Relaxed point defects in Na2ReN3 (Cmc21)

Each is one defect in a periodic cell, named by the atoms that it adds and removes. Nearby atoms may have rearranged, and its site needn't be the most stable one. Unless it was free, the lattice is the bulk crystal's, which may come from another functional.

Re in place of one Na atom (N36Na23Re13, charge +6), loosely relaxed in r2SCAN:
72
Lattice="-10.8231 0 0 -5.4115 9.6117 0 0 0 -11.0348" pbc="T T T"
Re -5.64 0.913 -10.968
Na -3.635 4.317 -10.99
N -14.687 8.828 -11.023
Re -10.82 4.21 -10.912
Re -5.389 7.626 -10.901
N -9.595 1.495 -9.438
N -5.355 0.748 -9.167
N -5.606 7.214 -9.134
N -10.914 4.134 -9.005
N -6.758 4.444 -8.819
N -1.576 1.578 -8.745
N -9.405 7.734 -8.718
N -3.932 4.705 -8.596
N -12.25 7.745 -8.625
Re -10.899 2.38 -8.416
Na -8.933 5.446 -8.303
Re -5.465 5.483 -8.253
Na -7.262 2.219 -8.238
Na -3.807 2.36 -8.176
Na -14.427 8.505 -8.222
Re -10.804 8.654 -8.221
Na -7.291 8.747 -8.237
Na -12.607 5.479 -8.063
N -10.565 2.386 -6.587
N -5.625 5.705 -6.397
N -10.724 8.906 -6.359
N -6.932 1.815 -5.868
N -9.309 5.065 -5.851
N -6.746 8.472 -5.926
N -4.08 1.992 -5.799
N -14.72 8.132 -5.809
Na -9.032 0.825 -5.597
Na -1.84 1.151 -5.604
Na -3.688 4.343 -5.554
N -12.108 4.826 -5.627
Re -5.452 0.948 -5.451
Re -10.597 3.966 -5.457
Na -12.442 7.35 -5.526
Re -5.459 7.362 -5.498
Na -8.943 7.458 -5.533
Na -7.113 4.157 -5.425
N -5.468 0.632 -3.579
N -10.297 3.495 -3.596
N -5.616 7.036 -3.639
N -3.942 4.611 -3.105
N -12.167 7.587 -3.085
N -9.335 7.71 -3.054
Na -14.384 8.269 -3.073
N -1.388 1.355 -3.039
Na -3.778 2.248 -2.993
Na -12.494 5.265 -2.961
Na -7.225 2.096 -2.871
Na -7.192 8.611 -2.884
Na -8.942 5.398 -2.77
N -6.762 4.415 -2.688
Re -10.795 8.6 -2.689
Re -5.369 5.495 -2.623
Re -10.752 2.101 -2.501
N -9.374 0.888 -2.273
N -5.055 6.106 -0.805
N -10.879 8.922 -0.767
N -10.771 2.375 -0.606
N -4.531 2.092 -0.544
N -12.222 5.001 -0.526
N -6.784 8.488 -0.406
N -9.398 5.113 -0.308
Re -9.168 1.011 -0.225
N -7.451 1.559 -0.235
Na -7.151 4.207 -0.15
Na -2.148 1.15 -0.077
Na -9.007 7.447 -0.062
Na -12.557 7.338 -0.014

Re in place of one Na atom (N36Na23Re13, charge +5, atomic moments summing to 0.8 μB), loosely relaxed in r2SCAN:
72
Lattice="-10.8231 0 0 -5.4115 9.6117 0 0 0 -11.0348" pbc="T T T"
Re -5.659 0.932 -10.967
Na -3.629 4.333 -10.999
Re -10.807 4.211 -10.904
Re -5.411 7.633 -10.918
N -9.578 1.479 -9.4
N -5.385 0.749 -9.163
N -5.59 7.197 -9.134
N -10.933 4.123 -9.005
N -6.772 4.435 -8.801
N -1.559 1.544 -8.717
N -9.422 7.736 -8.715
N -3.942 4.686 -8.604
N -12.268 7.741 -8.618
Re -10.879 2.358 -8.406
Na -8.948 5.436 -8.307
Re -5.471 5.479 -8.263
Na -14.464 8.517 -8.258
Na -7.283 8.723 -8.25
Na -7.308 2.217 -8.245
Na -3.805 2.347 -8.187
Re -10.823 8.656 -8.221
Na -12.615 5.456 -8.072
N -10.528 2.397 -6.564
N -5.622 5.713 -6.401
N -10.734 8.908 -6.357
N -6.925 1.821 -5.864
N -9.3 5.087 -5.855
N -6.747 8.481 -5.926
N -4.07 1.986 -5.798
N -14.717 8.132 -5.809
Na -9.032 0.825 -5.565
Na -1.804 1.176 -5.611
Na -3.677 4.345 -5.565
N -12.104 4.823 -5.612
Re -10.579 3.974 -5.455
Na -12.445 7.337 -5.529
Re -5.459 7.366 -5.502
Na -8.942 7.467 -5.523
Re -5.448 0.95 -5.449
Na -7.115 4.165 -5.431
N -5.463 0.637 -3.576
N -10.262 3.486 -3.602
N -5.62 7.03 -3.647
N -3.929 4.615 -3.12
N -12.158 7.584 -3.091
Na -14.384 8.238 -3.06
N -1.378 1.366 -3.017
Na -3.76 2.255 -2.98
Na -12.474 5.247 -2.961
N -9.327 7.722 -3.034
Na -7.241 2.089 -2.878
Na -7.172 8.626 -2.87
Na -8.931 5.396 -2.756
N -6.753 4.405 -2.706
Re -10.797 8.605 -2.682
Re -5.362 5.488 -2.629
Re -10.712 2.082 -2.505
N -9.37 0.834 -2.351
N -5.064 6.095 -0.817
N -10.912 8.935 -0.766
N -10.726 2.375 -0.595
N -4.524 2.092 -0.531
N -12.212 5.006 -0.519
N -6.841 8.461 -0.392
N -9.378 5.11 -0.303
Re -9.166 1.067 -0.237
N -7.442 1.629 -0.24
Na -2.104 1.151 -0.066
Na -7.134 4.236 -0.148
Na -9.045 7.447 -0.061
Na -12.613 7.347 -0.022
N -14.779 8.848 -0.023

One interstitial Na atom (N72Na49Re24, charge +1), relaxed in r2SCAN:
145
Lattice="-10.8231 6.4078 -5.5174 10.8231 6.4078 -5.5174 0 -12.8156 -5.5174" pbc="T T T"
N -0.038 3.899 -14.588
N 3.884 -1.879 -14.262
N -4.008 -1.895 -14.109
N 1.359 1.258 -14.11
N -1.525 1.37 -14.122
Na 1.702 -1.068 -13.785
Na -1.805 -1.009 -13.83
Re -0.036 2.233 -13.682
N 5.14 -0.649 -11.891
N -0.021 -3.896 -11.811
N -5.442 -0.678 -11.814
N -0.013 2.504 -11.812
N -0.007 8.858 -11.82
Na 6.968 -2.044 -11.544
N -6.865 -4.462 -11.413
N -3.998 -4.487 -11.369
N 4.043 -4.454 -11.391
N -1.466 -1.29 -11.373
Na 9.095 -5.544 -11.307
N 6.92 -4.457 -11.313
N 1.394 -1.289 -11.328
N 3.949 1.997 -11.265
N -1.469 5.101 -11.296
N 1.388 5.122 -11.335
N -3.976 1.88 -11.175
Na 1.791 -5.352 -11.071
Na -9.002 -5.428 -11.015
Re -5.447 -5.403 -10.969
Na -1.79 -5.374 -11.046
Na -7.221 -2.156 -11.043
Na -3.666 -2.154 -11.045
Na 3.556 -2.181 -10.969
Na -1.766 1.022 -10.956
Na 1.755 1.033 -11.007
Na 3.589 4.286 -10.963
Na -1.781 7.45 -10.978
Na 1.768 7.44 -11.026
Re -0.036 10.535 -10.957
Re 5.456 -5.391 -10.931
Re -0.043 -2.227 -10.931
Re -5.449 0.958 -10.868
Re 5.34 0.973 -10.941
Na -3.651 4.225 -10.926
Re -0.026 4.17 -10.905
Na 8.371 -3.253 -9.852
N -5.477 -5.663 -9.088
N 5.368 -5.698 -9.061
N -0.071 -2.509 -9.053
N 5.415 0.634 -9.072
N -5.384 7.084 -9.075
N -0.044 10.293 -9.071
N -5.517 0.668 -9.001
N -0.004 3.884 -9.033
N 5.338 7.1 -9.045
N 3.957 -8.32 -8.598
N -1.455 -5.144 -8.58
N 1.409 -5.094 -8.626
N 6.876 -1.984 -8.618
N -6.898 -1.948 -8.571
N -4.031 -1.924 -8.59
N 3.997 -1.95 -8.573
N -9.413 1.273 -8.614
N 1.415 1.269 -8.565
N 9.37 1.301 -8.634
N -6.863 4.499 -8.591
N 6.809 4.504 -8.61
N -1.449 7.677 -8.566
N 1.416 7.706 -8.584
N -4.077 -8.292 -8.534
N -1.445 1.281 -8.543
N -3.999 4.464 -8.533
N 3.952 4.484 -8.506
Na -1.807 -7.475 -8.359
Na 1.756 -7.424 -8.31
Na -3.668 -4.263 -8.306
Na 3.598 -4.256 -8.25
Na -1.825 -1.052 -8.251
Na 1.752 -1.069 -8.278
Na -9.071 -1.032 -8.257
Na 3.631 2.135 -8.273
Na -7.234 2.172 -8.271
Na 7.171 2.166 -8.3
Na 1.747 5.375 -8.254
Na -3.643 8.58 -8.278
Na 3.61 8.61 -8.31
Re 5.379 -7.376 -8.177
Re -5.547 -7.344 -8.245
Na -7.234 -4.242 -8.228
Re -0.032 -4.184 -8.183
Re 5.443 -1.027 -8.189
Na -3.674 2.116 -8.248
Na -1.796 5.343 -8.241
Re -5.427 5.427 -8.17
Re 5.389 5.438 -8.155
Re -0.024 8.632 -8.17
Re -5.47 -1.011 -8.145
Na 9.04 -0.933 -8.127
Re -0.008 2.214 -8.144
Na 6.979 -4.36 -7.958
N 0.107 -10.334 -6.269
N -0.019 -3.915 -6.303
N -5.44 -0.732 -6.266
N 5.448 -0.726 -6.319
N 0.002 2.497 -6.267
N -5.453 5.727 -6.298
N 5.452 5.755 -6.279
N -1.509 -7.861 -5.864
N 1.382 -7.62 -5.868
N -4.015 -4.577 -5.879
N -6.849 1.9 -5.861
N 6.85 1.896 -5.855
N 9.334 5.014 -5.882
N -9.453 5.092 -5.873
N 3.989 -4.47 -5.813
N -1.461 -1.317 -5.817
N 1.408 -1.307 -5.843
N -3.984 1.881 -5.776
N 3.99 1.879 -5.841
N -1.461 5.089 -5.778
N 1.405 5.123 -5.816
Na -1.784 -5.441 -5.579
Na -7.245 4.231 -5.617
Na 1.777 -5.317 -5.512
Na -3.669 -2.218 -5.539
Na 3.63 -2.138 -5.524
Na -1.771 1.02 -5.498
Na 1.779 1.017 -5.543
Na -3.693 4.242 -5.526
Na 3.631 4.237 -5.547
Na 7.154 4.214 -5.516
Re 0.024 -8.646 -5.443
Re -0.019 -2.248 -5.419
Re 5.428 0.95 -5.434
Re -5.436 0.953 -5.407
Re -0.011 4.168 -5.391
N -0.001 -2.519 -3.538
N 0.004 3.88 -3.511
N 1.426 1.268 -3.118
N -1.434 1.276 -2.981
Na -3.664 2.143 -2.859
Na -1.799 -1.095 -2.818
Na 1.75 -1.06 -2.786
Na 3.64 2.15 -2.813
Re -0.014 -4.195 -2.672
Re 0.024 2.209 -2.641
